Relaxed structures from a DFT study of Y on Al's site in ScAl7N8 (Cm)

They can include metastable forms and reference structures, such as a clean host or a free molecule. Learned potentials proposed many of the starting structures, and made any amorphous part.

A periodic cell (Al55N64Sc8Y), relaxed in r2SCAN:
128
Lattice="-10.0372 -6.3218 -0.0035 10.0372 -6.3218 0.0035 0.0141 -6.3218 10.9645" pbc="T T T"
Al 0.034 -9.482 0.026
N 1.979 -9.487 0.013
Sc -10.031 -6.322 0.001
N -7.958 -6.322 -0.001
Al -4.966 -6.322 0.021
N -3.016 -6.322 0.013
Al 5.041 -6.322 0.03
N 7.005 -6.321 0.023
Al 0.035 -3.162 0.026
N 1.979 -3.157 0.013
Al 2.578 -11.072 0.935
Al -2.462 -10.998 0.891
Al 7.575 -7.966 0.895
Al -7.459 -7.894 0.931
Al -2.461 -7.91 0.943
Al 2.532 -7.888 0.932
Al 2.532 -4.756 0.932
Al -2.461 -4.733 0.943
N -0.577 -10.971 0.994
N -0.574 -7.998 0.997
N -5.58 -7.81 0.978
N 4.399 -7.81 0.962
N -5.58 -4.834 0.978
N 4.399 -4.834 0.962
N -0.574 -4.645 0.997
N -0.577 -1.672 0.994
N -3.174 -10.843 2.608
N 6.864 -8.123 2.611
Al -5.031 -11.023 2.71
Al 0.105 -11.021 2.736
N 1.988 -11.029 2.739
Al -9.932 -7.946 2.732
N -8.049 -7.938 2.735
Al -4.99 -7.871 2.748
Al 5.006 -7.943 2.713
Al -4.99 -4.773 2.747
Al 0.05 -7.915 2.753
N 1.962 -7.911 2.762
N -3.078 -7.845 2.751
N -3.078 -4.799 2.75
Al 0.051 -4.729 2.753
N 1.962 -4.733 2.762
N -0.617 -9.483 3.537
N -5.658 -6.322 3.543
N 4.482 -6.322 3.536
N -0.617 -3.161 3.537
Y -2.494 -12.643 3.642
Al 2.487 -12.644 3.643
Al 7.527 -9.549 3.617
Al -2.51 -9.417 3.614
Al 2.556 -6.322 3.633
N -0.267 -12.644 3.676
Al -7.449 -9.482 3.666
N -5.55 -9.462 3.677
Al 2.588 -9.485 3.669
N 4.487 -9.504 3.68
Al -2.429 -6.322 3.662
N -0.508 -6.322 3.669
Al 0.121 -12.644 5.545
N 2.05 -12.644 5.53
Sc 5.009 -12.644 5.478
N -7.979 -9.472 5.483
Al -4.968 -9.481 5.512
N -3.008 -9.486 5.492
Sc -0.014 -9.492 5.481
N 2.058 -9.493 5.486
Al 5.069 -9.484 5.515
N 7.029 -9.479 5.496
Sc 10.023 -9.473 5.484
N -2.946 -6.321 5.482
Al 0.063 -6.322 5.509
N 2.033 -6.322 5.496
Sc 4.928 -6.322 5.546
N -3.075 -12.643 5.726
Al 2.582 -14.246 6.442
Al 7.585 -11.085 6.432
Al -7.49 -11.029 6.437
Al 2.582 -11.042 6.441
Al -2.452 -7.88 6.428
Al 2.547 -7.936 6.44
Al -2.472 -14.218 6.49
N -0.579 -14.12 6.476
N -0.578 -11.167 6.476
Al -2.471 -11.068 6.49
N 4.461 -10.967 6.479
N -5.615 -10.936 6.493
N -5.576 -7.998 6.475
N 4.422 -8.03 6.496
N -0.564 -7.805 6.468
N -0.564 -4.838 6.468
Al 0.045 -14.205 8.234
N 1.951 -14.21 8.242
Al -9.996 -11.084 8.228
N -8.091 -11.078 8.244
Al 0.045 -11.082 8.234
N 1.951 -11.078 8.242
N 6.973 -11.05 8.241
Al -4.98 -11.035 8.242
Al 5.063 -11.044 8.238
Al -4.975 -7.921 8.235
N -3.065 -7.914 8.238
Al 0.042 -7.881 8.232
N 1.946 -7.887 8.247
Al 5.057 -7.93 8.246
N -3.076 -14.255 8.275
N -3.076 -11.031 8.275
N -0.62 -12.644 9.024
N -5.64 -9.476 9.039
N 4.397 -9.489 9.042
N -0.615 -6.322 9.036
Al -2.417 -15.805 9.131
N -0.503 -15.807 9.14
Al 2.516 -15.802 9.128
Al -7.442 -12.644 9.138
N -5.525 -12.643 9.142
Al -2.504 -12.643 9.125
Al 2.591 -12.644 9.139
N 4.51 -12.643 9.146
Al 7.539 -12.643 9.125
Al -2.417 -9.481 9.131
N -0.503 -9.48 9.14
Al 2.516 -9.485 9.128
N -2.925 -15.776 10.925
N -2.924 -9.511 10.925
Sc -4.995 -15.808 10.961
Sc -0.006 -12.644 10.963
N 2.059 -12.644 10.954
Sc -4.994 -9.48 10.961

A periodic cell (Al55N64Sc8Y, charge -1, atomic moments summing to 0.5 μB), relaxed in r2SCAN:
128
Lattice="-10.0372 -6.3218 -0.0035 10.0372 -6.3218 0.0035 0.0141 -6.3218 10.9645" pbc="T T T"
Sc -4.999 -9.494 0.015
Al 0.043 -9.481 0.021
N 1.984 -9.487 0.009
Sc -10.024 -6.326 -0.002
N -7.952 -6.324 -0.004
Al -4.966 -6.325 0.021
N -3.015 -6.316 0.014
Sc -0.016 -6.318 -0.001
Al 5.042 -6.316 0.039
N 7.009 -6.32 0.015
Al 0.04 -3.158 0.03
N 1.985 -3.159 0.015
Al 2.573 -11.073 0.936
Al -2.446 -10.994 0.869
Al 7.573 -7.955 0.912
Al -7.464 -7.893 0.936
Al -2.461 -7.909 0.939
Al 2.534 -7.891 0.929
N 4.399 -7.82 0.944
Al 2.545 -4.757 0.944
Al -2.462 -4.728 0.945
N -0.562 -10.97 0.978
N -0.575 -7.997 0.987
N -5.584 -7.808 0.977
N -5.584 -4.837 0.978
N 4.407 -4.836 0.989
N -0.576 -4.642 0.995
N -0.58 -1.671 0.992
N -3.155 -10.793 2.547
N 6.856 -8.108 2.624
Al 0.087 -11.027 2.736
N 1.978 -11.034 2.739
Al 4.992 -7.957 2.702
Al -9.967 -7.92 2.742
N -8.074 -7.926 2.736
Al -4.992 -7.865 2.745
Al 0.042 -7.913 2.745
N 1.944 -7.923 2.75
N -3.078 -7.83 2.748
Al -4.99 -4.773 2.746
Al -5.004 -11.033 2.784
N -3.079 -4.789 2.753
Al 0.043 -4.719 2.752
N 1.946 -4.731 2.76
N -0.613 -9.477 3.529
N 4.42 -6.372 3.486
N -5.661 -6.317 3.541
N -0.623 -3.153 3.539
Al 2.485 -12.644 3.645
Al 7.525 -9.533 3.621
Al -2.506 -9.41 3.604
Al 2.539 -6.333 3.623
Y -2.59 -12.578 3.688
N -0.317 -12.627 3.685
Al -7.461 -9.475 3.659
Al 2.582 -9.487 3.666
N 4.481 -9.517 3.675
N -5.576 -9.428 3.657
Al -2.429 -6.314 3.663
N -0.51 -6.317 3.666
Sc -5.06 -12.555 5.492
Al 0.102 -12.648 5.54
N 2.048 -12.647 5.53
N -7.985 -9.479 5.48
Al -4.933 -9.546 5.473
N -2.963 -9.478 5.496
Sc -0.019 -9.49 5.479
N 2.061 -9.485 5.485
Al 5.072 -9.47 5.515
N 7.036 -9.489 5.501
Sc 10.024 -9.479 5.483
Sc -5.028 -6.334 5.473
N -2.947 -6.322 5.482
Al 0.066 -6.321 5.508
N 2.022 -6.319 5.491
N -3.011 -12.68 5.816
Al 2.593 -14.257 6.432
Al 7.587 -11.09 6.43
Al -7.492 -11.034 6.438
Al 2.581 -11.038 6.436
Al -2.44 -7.877 6.428
Al 2.582 -7.922 6.427
Al -2.446 -14.244 6.515
N -0.55 -14.138 6.488
N -0.553 -11.163 6.487
Al -2.451 -11.076 6.499
N 4.463 -10.969 6.475
N -5.639 -10.924 6.531
N -5.56 -8.028 6.457
N 4.45 -8.01 6.478
N -0.553 -7.8 6.474
N -0.563 -4.841 6.472
Al -4.967 -14.247 8.223
Al 0.067 -14.207 8.238
N 1.971 -14.21 8.243
Al -9.992 -11.087 8.23
N -8.092 -11.081 8.249
Al 0.063 -11.081 8.238
N 1.967 -11.076 8.246
N 6.979 -11.054 8.24
Al -4.973 -11.035 8.249
Al 5.067 -11.04 8.235
Al -4.969 -7.928 8.221
N -3.058 -7.917 8.237
Al 0.06 -7.881 8.23
N 1.964 -7.885 8.241
N -3.064 -14.268 8.293
N -3.066 -11.024 8.288
N -0.609 -12.644 9.025
N -5.634 -9.473 9.043
N 4.41 -9.484 9.047
N -0.609 -6.326 9.034
Al -2.407 -15.809 9.131
N -0.492 -15.808 9.138
Al 2.525 -15.806 9.127
Al -7.43 -12.644 9.137
N -5.515 -12.644 9.146
Al -2.497 -12.647 9.122
Al 2.604 -12.643 9.143
N 4.52 -12.643 9.142
Al 7.544 -12.648 9.122
Al -2.407 -9.477 9.138
N -0.491 -9.479 9.142
Al 2.531 -9.481 9.129
N -2.915 -15.77 10.911
N -2.917 -9.502 10.932
N 2.063 -12.643 10.956
Sc -4.986 -9.486 10.96

A periodic cell (Al27N32Sc4Y), relaxed in HSE06:
64
Lattice="-5.0116 6.3218 5.4805 5.0116 6.3218 -5.4805 -5.0257 6.3218 -5.484" pbc="T T T"
Al 0.095 11.027 -8.228
N -0.638 9.502 -7.413
Al -2.531 9.424 -7.349
Y -2.505 12.644 -7.326
N -0.285 12.645 -7.29
Al 0.028 6.323 -5.459
Sc 4.986 6.323 -5.479
Al -4.99 9.484 -5.458
N -3.039 9.498 -5.478
Sc -0.02 9.501 -5.486
N 2.044 9.527 -5.52
Al -4.99 15.805 -5.458
N -3.039 15.791 -5.478
N 1.985 6.323 -5.449
N -3.096 12.644 -5.238
Al -2.473 7.889 -4.575
Al 2.542 7.978 -4.591
N -0.61 7.818 -4.54
N -5.603 7.993 -4.49
N -5.616 10.94 -4.471
Al -2.489 11.072 -4.471
N -0.589 11.167 -4.492
Al -2.49 14.217 -4.471
N -5.616 14.349 -4.471
N -5.603 17.297 -4.49
N 1.839 4.527 -2.871
N 1.839 8.119 -2.87
N -3.021 4.715 -2.758
Al -0.023 4.704 -2.777
N -3.021 7.931 -2.758
Al -0.023 7.941 -2.777
Al -4.917 7.94 -2.747
Al -4.991 11.036 -2.721
N -3.089 11.032 -2.677
Al 0.021 11.096 -2.726
Al -4.991 14.253 -2.721
N -3.089 14.257 -2.677
N -0.545 6.323 -1.951
Al -2.497 6.323 -1.864
Al -7.543 9.544 -1.869
N -5.65 9.466 -1.933
N -0.646 12.645 -1.925
N -0.537 3.137 -1.814
Al -2.432 3.168 -1.826
Al -2.431 9.478 -1.826
N -0.537 9.508 -1.814
Al -7.457 12.645 -1.826
N -5.539 12.645 -1.828
Al -2.526 12.645 -1.83
N -2.944 6.323 0.026
N -2.967 9.44 -0.04
Sc -5.032 9.467 -0.005
N -7.998 12.645 -0.015
Al -4.895 6.323 0.054
Sc -0.107 6.323 0.057
Al -2.47 10.99 0.889
Al -7.485 11.078 0.906
N -5.621 11.149 0.94
Al -2.459 4.716 0.96
N -5.6 7.8 0.988
Al -2.46 7.93 0.96
N -3.083 4.799 2.756
N -3.083 7.847 2.756
Al -4.99 7.871 2.754

A periodic cell (Al27N32Sc4Y, charge -1, net moment 1 μB), relaxed in HSE06:
64
Lattice="-5.0116 6.3218 5.4805 5.0116 6.3218 -5.4805 -5.0257 6.3218 -5.484" pbc="T T T"
Al 0.057 11.033 -8.231
N -0.631 9.501 -7.391
Al -2.519 9.436 -7.341
Y -2.613 12.717 -7.278
N -0.341 12.656 -7.3
N 2.001 6.321 -5.455
Al -4.978 9.504 -5.465
N -3.027 9.487 -5.473
Sc 0.011 9.481 -5.466
N 2.072 9.544 -5.547
Al -4.952 15.746 -5.49
N -2.991 15.797 -5.485
Al 0.04 6.326 -5.447
N -3.028 12.595 -5.158
Al -2.46 7.884 -4.564
Al 2.572 7.989 -4.629
N -0.599 7.812 -4.514
N -5.579 7.99 -4.521
N -5.588 10.969 -4.501
N -0.557 11.149 -4.494
Al -2.474 14.199 -4.472
N -5.591 17.272 -4.512
Al -2.459 11.038 -4.444
N -5.646 14.361 -4.438
N 1.852 4.545 -2.857
N 1.865 8.165 -2.946
N -3.055 4.709 -2.775
Al -0.019 4.693 -2.792
Al -4.933 7.936 -2.76
N -3.037 7.927 -2.757
Al -4.98 11.049 -2.752
Al 0.011 7.925 -2.71
N -3.087 11.019 -2.659
Al 0.036 11.097 -2.734
Al -4.989 14.257 -2.716
N -3.085 14.26 -2.676
N -0.612 6.27 -2.005
N -5.642 9.477 -1.96
Al -2.514 6.307 -1.878
Al -7.531 9.548 -1.893
N -0.638 12.645 -1.933
N -0.531 3.133 -1.828
Al -2.427 3.178 -1.847
Al -2.434 9.471 -1.819
N -0.548 9.531 -1.828
N -5.526 12.648 -1.82
Al -2.52 12.639 -1.841
Al -7.441 12.651 -1.825
Al -4.917 6.317 0.036
N -2.963 6.33 0.015
Sc -0.05 6.417 -0.009
N -2.982 9.439 -0.036
Sc -5.045 9.462 -0.027
N -7.987 12.644 -0.016
Sc -0.014 12.626 -0.007
Al -2.428 4.735 0.94
Al -2.458 10.982 0.896
Al -7.476 11.079 0.905
N -5.609 11.142 0.926
N -5.582 7.8 0.99
Al -2.475 7.928 0.964
N -3.066 4.815 2.748
Al -4.981 7.872 2.753
N -3.081 7.853 2.77

A periodic cell (Al27N32Sc4Y, charge -2, net moment 2 μB), relaxed in HSE06:
64
Lattice="-5.0116 6.3218 5.4805 5.0116 6.3218 -5.4805 -5.0257 6.3218 -5.484" pbc="T T T"
Al 0.032 11.034 -8.236
Al -2.522 9.435 -7.355
N -0.637 9.489 -7.412
N -0.36 12.645 -7.296
Y -2.696 12.645 -7.249
N 2.003 6.323 -5.463
N -2.996 9.486 -5.469
Sc -0.014 9.486 -5.482
N 2.047 9.544 -5.529
Al -4.952 9.561 -5.489
Al -4.952 15.728 -5.489
N -2.995 15.804 -5.469
Al 0.041 6.323 -5.429
N -2.973 12.645 -5.072
Al -2.463 7.884 -4.555
Al 2.572 7.991 -4.615
N -0.598 7.819 -4.521
N -5.577 8.017 -4.533
N -5.628 10.956 -4.459
N -0.551 11.145 -4.479
N -5.629 14.334 -4.459
N -5.577 17.272 -4.534
Al -2.456 11.057 -4.438
Al -2.456 14.232 -4.438
N 1.864 4.492 -2.931
N 1.864 8.154 -2.931
N -3.082 4.709 -2.766
Al -4.98 7.934 -2.755
N -3.082 7.937 -2.766
Al 0.002 4.717 -2.715
Al 0.002 7.928 -2.715
Al -4.989 11.046 -2.737
Al 0.035 11.093 -2.723
Al -4.989 14.243 -2.737
N -3.093 11.013 -2.65
N -3.093 14.276 -2.65
N -0.702 6.323 -2.052
Al -2.56 6.323 -1.876
Al -7.533 9.533 -1.875
N -5.649 9.479 -1.931
N -0.642 12.645 -1.934
N -0.556 3.117 -1.83
Al -2.443 3.187 -1.828
Al -2.443 9.458 -1.828
N -0.556 9.529 -1.83
Al -7.439 12.645 -1.812
N -5.528 12.645 -1.805
Al -2.526 12.645 -1.849
Sc -0.028 6.323 -0.057
Al -4.954 6.323 0.038
N -2.998 6.323 0.022
N -2.965 9.424 -0.049
Sc -5.025 9.482 -0.001
N -7.989 12.645 -0.006
Sc -0.018 12.645 -0.004
Al -2.439 10.976 0.865
Al -7.474 11.083 0.925
Al -2.456 4.737 0.955
N -5.563 7.823 1.001
Al -2.456 7.909 0.954
N -5.61 11.148 0.959
N -3.074 4.808 2.772
N -3.074 7.838 2.772
Al -4.976 7.875 2.758

A periodic cell (Al27N32Sc4Y, charge +1, net moment 1 μB), relaxed in HSE06:
64
Lattice="-5.0116 6.3218 5.4805 5.0116 6.3218 -5.4805 -5.0257 6.3218 -5.484" pbc="T T T"
Al 0.112 11.038 -8.221
N -0.637 9.518 -7.408
Y -2.541 12.59 -7.367
Al -2.5 9.352 -7.295
N -0.33 12.644 -7.293
N -2.971 6.333 -5.492
Al 0.026 6.34 -5.458
N -3.036 9.508 -5.473
Sc -0.008 9.51 -5.471
N 2.052 9.527 -5.513
Al -4.983 15.809 -5.452
N -3.038 15.805 -5.472
N 1.987 6.329 -5.435
Al -4.992 9.493 -5.442
N -3.067 12.651 -5.293
Al -2.466 7.893 -4.556
Al 2.556 7.986 -4.581
N -0.6 7.829 -4.524
N -5.596 7.998 -4.487
N -5.61 10.956 -4.47
Al -2.478 11.087 -4.47
N -0.585 11.172 -4.485
Al -2.485 14.223 -4.489
N -5.617 14.358 -4.465
N -5.602 17.309 -4.478
N 1.784 4.407 -2.935
Al -0.139 4.713 -2.765
Al -0.014 7.954 -2.763
N 1.863 8.089 -2.839
N -3.003 4.724 -2.748
Al -4.93 7.944 -2.738
N -3.028 7.933 -2.748
Al -4.988 11.046 -2.719
N -3.086 11.047 -2.679
Al 0.025 11.102 -2.721
Al -4.985 14.26 -2.721
N -3.087 14.259 -2.687
N -0.531 6.329 -1.941
Al -7.533 9.539 -1.859
N -5.643 9.478 -1.929
N -0.643 12.65 -1.915
N -0.533 3.139 -1.808
Al -2.439 3.159 -1.82
Al -2.5 6.337 -1.85
Al -2.431 9.485 -1.838
N -0.536 9.513 -1.805
Al -7.446 12.633 -1.823
N -5.533 12.657 -1.824
Al -2.521 12.655 -1.833
Sc -0.007 0.015 0.003
N -2.953 6.325 0.026
N -2.97 9.437 -0.039
Sc -5.039 9.468 -0.006
Al -4.913 6.327 0.051
Sc -0.09 6.337 0.07
Al -2.436 10.995 0.803
Al -7.492 11.084 0.904
N -5.617 11.159 0.942
Al -2.457 4.722 0.964
N -5.601 7.807 0.989
Al -2.459 7.922 0.955
N -3.08 4.795 2.761
N -3.09 7.847 2.753
Al -5.002 7.868 2.751

A periodic cell (Al27N32Sc4Y, charge -4), relaxed in HSE06:
64
Lattice="-5.0116 6.3218 5.4805 5.0116 6.3218 -5.4805 -5.0257 6.3218 -5.484" pbc="T T T"
Al -0.001 11.006 -8.276
Al -2.512 9.45 -7.351
N -0.627 9.478 -7.396
N -0.36 12.645 -7.331
Y -2.71 12.645 -7.229
N 2.023 9.558 -5.551
Al -4.889 9.73 -5.586
Al -4.888 15.559 -5.587
N -2.958 6.323 -5.462
N 2.035 6.323 -5.48
Sc -0.039 9.464 -5.451
Al 0.071 6.323 -5.366
N -2.912 9.457 -5.447
N -2.912 15.833 -5.447
N -2.933 12.645 -5.072
Al 2.621 8.018 -4.659
N -5.536 8.063 -4.595
N -5.536 17.227 -4.595
N -0.556 7.806 -4.451
Al -2.423 7.868 -4.515
N -0.545 11.154 -4.488
N -5.679 10.984 -4.412
Al -2.457 11.052 -4.448
Al -2.457 14.237 -4.448
N -5.679 14.305 -4.412
N 1.941 4.484 -2.983
N 1.94 8.162 -2.983
N -3.13 4.696 -2.77
N -3.13 7.949 -2.77
Al -5.012 7.961 -2.796
N -3.119 11.025 -2.662
Al -5.01 11.064 -2.727
Al 0.023 11.105 -2.731
Al -5.01 14.225 -2.727
N -3.119 14.264 -2.662
Al 0.062 4.721 -2.554
Al 0.061 7.925 -2.554
N -0.849 6.323 -2.064
N -0.611 3.055 -1.879
Al -2.657 6.323 -1.873
Al -7.523 9.518 -1.87
N -5.639 9.49 -1.915
N -0.611 9.591 -1.879
Al -2.53 12.645 -1.864
N -0.651 12.645 -1.941
Al -2.471 3.183 -1.849
Al -2.471 9.462 -1.849
Al -7.437 12.645 -1.787
N -5.53 12.645 -1.753
Sc -0.051 6.323 -0.162
N -2.989 9.409 -0.071
Al -4.98 6.323 0.019
N -3.05 6.323 0.038
Sc -5.051 9.504 0.03
Sc -0.005 12.645 -0.011
Al -2.391 10.949 0.821
Al -2.481 4.739 0.965
N -5.557 7.813 0.992
Al -2.481 7.907 0.965
Al -7.434 11.099 0.965
N -5.567 11.161 1.029
Al -4.988 7.862 2.75
N -3.089 4.811 2.797
N -3.089 7.835 2.797

A periodic cell (Al27N32Sc4Y, charge -3, net moment 3 μB), relaxed in HSE06:
64
Lattice="-5.0116 6.3218 5.4805 5.0116 6.3218 -5.4805 -5.0257 6.3218 -5.484" pbc="T T T"
Al 0.042 11.026 -8.254
Al -2.514 9.434 -7.356
N -0.628 9.486 -7.407
Y -2.621 12.645 -7.355
N -0.277 12.645 -7.274
N -3.028 6.324 -5.47
N -2.97 9.499 -5.481
Sc 0.012 9.473 -5.468
N 2.069 9.521 -5.52
Al -4.925 9.623 -5.518
Al -4.925 15.668 -5.518
N -2.969 15.792 -5.481
Al 0.024 6.324 -5.449
Sc 4.885 6.324 -5.395
N -2.901 12.645 -5.139
Al -2.486 7.884 -4.559
Al 2.628 7.929 -4.584
N -5.515 8.136 -4.555
N -5.515 17.155 -4.555
N -0.616 7.812 -4.523
N -5.62 11.003 -4.464
Al -2.431 11.06 -4.465
N -0.529 11.139 -4.467
Al -2.431 14.231 -4.465
N -5.62 14.288 -4.464
N 1.839 4.459 -2.94
N 1.839 8.188 -2.94
N -3.075 4.695 -2.761
Al -4.97 7.943 -2.774
N -3.075 7.952 -2.761
Al -0.013 4.719 -2.712
Al -0.013 7.928 -2.712
N -3.095 11.021 -2.684
Al -4.996 11.055 -2.742
Al 0.041 11.098 -2.704
Al -4.996 14.235 -2.742
N -3.095 14.27 -2.684
N -0.738 6.324 -2.054
Al -2.601 6.324 -1.866
Al -7.526 9.536 -1.875
N -5.639 9.483 -1.926
Al -2.533 12.645 -1.873
N -0.648 12.645 -1.914
N -0.565 3.117 -1.844
Al -2.445 3.171 -1.825
Al -2.445 9.476 -1.825
N -0.565 9.531 -1.844
Al -7.472 12.645 -1.791
N -5.561 12.645 -1.81
Sc 0.031 6.324 -0.102
N -3.054 12.645 -0.053
N -3.002 6.324 0.038
N -2.943 9.447 -0.04
Sc -4.999 9.496 0.012
Al -4.942 6.324 0.057
Al -2.383 11.04 0.897
Al -7.497 11.085 0.921
Al -2.446 4.736 0.951
N -5.54 7.83 1.013
Al -2.446 7.911 0.951
N -5.628 11.157 0.957
N -3.069 4.808 2.776
N -3.069 7.839 2.776
Al -4.97 7.872 2.777

A periodic cell (Al27N32Sc4Y), relaxed in DD-RSH-CAM:
64
Lattice="-5.0116 6.3218 5.4805 5.0116 6.3218 -5.4805 -5.0257 6.3218 -5.484" pbc="T T T"
Al 0.094 11.025 -8.229
Al -2.532 9.423 -7.352
N -0.639 9.501 -7.414
Y -2.504 12.644 -7.327
N -0.285 12.645 -7.29
Al 0.025 6.323 -5.457
Sc 4.987 6.323 -5.479
Al -4.991 9.484 -5.456
N -3.039 9.498 -5.478
Sc -0.02 9.5 -5.486
N 2.046 9.527 -5.52
Al -4.991 15.805 -5.455
N -3.039 15.791 -5.478
N 1.984 6.323 -5.448
N -3.092 12.644 -5.239
Al -2.471 7.888 -4.573
Al 2.542 7.98 -4.59
N -0.61 7.818 -4.539
N -5.604 7.993 -4.49
N -5.616 10.941 -4.471
Al -2.488 11.075 -4.47
N -0.588 11.167 -4.492
Al -2.488 14.215 -4.47
N -5.616 14.349 -4.471
N -5.604 17.296 -4.49
N 1.839 4.526 -2.871
N 1.839 8.119 -2.871
N -3.022 4.715 -2.758
Al -0.022 4.705 -2.778
N -3.022 7.931 -2.758
Al -0.022 7.941 -2.778
Al -4.917 7.942 -2.748
Al -4.991 11.035 -2.722
N -3.09 11.032 -2.677
Al 0.021 11.098 -2.727
Al -4.991 14.254 -2.722
N -3.09 14.257 -2.677
N -0.546 6.323 -1.951
Al -2.498 6.323 -1.865
Al -7.544 9.544 -1.871
N -5.65 9.466 -1.934
N -0.647 12.645 -1.925
N -0.539 3.137 -1.815
Al -2.431 3.167 -1.825
Al -2.431 9.478 -1.826
N -0.538 9.508 -1.815
Al -7.457 12.645 -1.827
N -5.541 12.645 -1.829
Al -2.526 12.645 -1.831
N -2.944 6.323 0.027
N -2.966 9.44 -0.04
Sc -5.031 9.467 -0.006
N -7.997 12.645 -0.014
Al -4.896 6.323 0.056
Sc -0.105 6.323 0.057
Al -2.469 10.987 0.891
Al -7.483 11.079 0.907
N -5.622 11.149 0.941
Al -2.458 4.716 0.959
N -5.6 7.801 0.989
Al -2.458 7.93 0.959
N -3.084 4.799 2.756
N -3.084 7.847 2.756
Al -4.991 7.869 2.753

A periodic cell (Al27N32Sc4Y, charge -1, net moment 1 μB), relaxed in DD-RSH-CAM:
64
Lattice="-5.0116 6.3218 5.4805 5.0116 6.3218 -5.4805 -5.0257 6.3218 -5.484" pbc="T T T"
Al 0.058 11.03 -8.232
N -0.633 9.501 -7.392
Al -2.521 9.436 -7.343
Y -2.608 12.719 -7.282
N -0.338 12.656 -7.301
N 2.002 6.321 -5.455
Al -4.979 9.505 -5.463
N -3.026 9.488 -5.472
Sc 0.012 9.481 -5.466
N 2.073 9.544 -5.549
Al -4.953 15.741 -5.49
N -2.99 15.8 -5.483
Al 0.038 6.326 -5.445
N -3.025 12.594 -5.16
Al -2.457 7.884 -4.562
Al 2.573 7.992 -4.628
N -0.598 7.812 -4.51
N -5.579 7.991 -4.52
N -5.59 10.971 -4.501
N -0.558 11.15 -4.494
Al -2.475 14.197 -4.471
N -5.592 17.269 -4.512
Al -2.458 11.041 -4.443
N -5.647 14.357 -4.437
N 1.85 4.546 -2.857
N 1.866 8.165 -2.949
N -3.056 4.708 -2.774
Al -0.02 4.693 -2.792
Al -4.932 7.938 -2.761
N -3.037 7.928 -2.756
Al -4.982 11.048 -2.753
Al 0.014 7.924 -2.706
N -3.089 11.02 -2.66
Al 0.034 11.099 -2.735
Al -4.991 14.258 -2.717
N -3.087 14.26 -2.677
N -0.613 6.267 -2.002
N -5.643 9.477 -1.961
Al -2.515 6.307 -1.879
Al -7.533 9.548 -1.895
N -0.639 12.646 -1.934
N -0.533 3.133 -1.829
Al -2.427 3.177 -1.848
Al -2.433 9.474 -1.82
N -0.55 9.534 -1.83
N -5.528 12.648 -1.82
Al -2.52 12.639 -1.841
Al -7.442 12.651 -1.825
Al -4.916 6.318 0.038
N -2.961 6.329 0.016
Sc -0.044 6.416 -0.009
N -2.98 9.438 -0.036
Sc -5.045 9.464 -0.026
N -7.985 12.645 -0.015
Sc -0.013 12.625 -0.007
Al -2.429 4.733 0.939
Al -2.458 10.978 0.897
Al -7.473 11.081 0.907
N -5.609 11.143 0.928
N -5.584 7.801 0.989
Al -2.473 7.929 0.965
N -3.068 4.815 2.748
Al -4.983 7.871 2.751
N -3.083 7.852 2.77

A periodic cell (Al27N32Sc4Y, charge -2, net moment 2 μB), relaxed in DD-RSH-CAM:
64
Lattice="-5.0116 6.3218 5.4805 5.0116 6.3218 -5.4805 -5.0257 6.3218 -5.484" pbc="T T T"
Al 0.035 11.03 -8.238
Al -2.524 9.435 -7.358
N -0.639 9.489 -7.412
Y -2.683 12.645 -7.253
N -0.353 12.645 -7.297
N 2.003 6.323 -5.463
N -2.994 9.484 -5.468
Sc -0.014 9.485 -5.481
N 2.048 9.544 -5.531
Al -4.952 9.564 -5.489
Al -4.952 15.725 -5.489
N -2.994 15.805 -5.468
Al 0.038 6.323 -5.427
N -2.97 12.645 -5.077
Al -2.459 7.883 -4.553
Al 2.573 7.995 -4.615
N -0.597 7.819 -4.517
N -5.578 8.019 -4.533
N -5.63 10.961 -4.459
N -0.553 11.145 -4.48
N -5.63 14.328 -4.459
N -5.578 17.27 -4.533
Al -2.457 11.061 -4.438
Al -2.457 14.228 -4.438
N 1.865 4.494 -2.933
N 1.865 8.152 -2.932
N -3.082 4.708 -2.765
Al -4.976 7.937 -2.757
N -3.082 7.938 -2.765
Al 0.003 4.718 -2.711
Al 0.003 7.927 -2.711
Al -4.992 11.046 -2.737
N -3.095 11.014 -2.651
Al 0.033 11.095 -2.724
Al -4.992 14.244 -2.737
N -3.095 14.275 -2.651
N -0.707 6.323 -2.045
Al -2.562 6.323 -1.877
Al -7.536 9.532 -1.877
N -5.65 9.478 -1.932
N -0.643 12.645 -1.934
N -0.558 3.114 -1.832
Al -2.443 3.184 -1.829
Al -2.443 9.461 -1.829
N -0.558 9.531 -1.832
Al -7.442 12.645 -1.813
N -5.531 12.645 -1.805
Al -2.526 12.645 -1.849
Sc -0.021 6.323 -0.059
N -2.964 9.423 -0.05
Al -4.952 6.323 0.041
N -2.999 6.323 0.024
Sc -5.026 9.482 0
N -7.988 12.645 -0.005
Sc -0.017 12.645 -0.004
Al -2.439 10.973 0.865
Al -7.471 11.084 0.927
Al -2.455 4.736 0.954
N -5.565 7.822 1.001
Al -2.455 7.909 0.954
N -5.609 11.149 0.963
N -3.077 4.807 2.771
N -3.077 7.839 2.771
Al -4.979 7.873 2.756
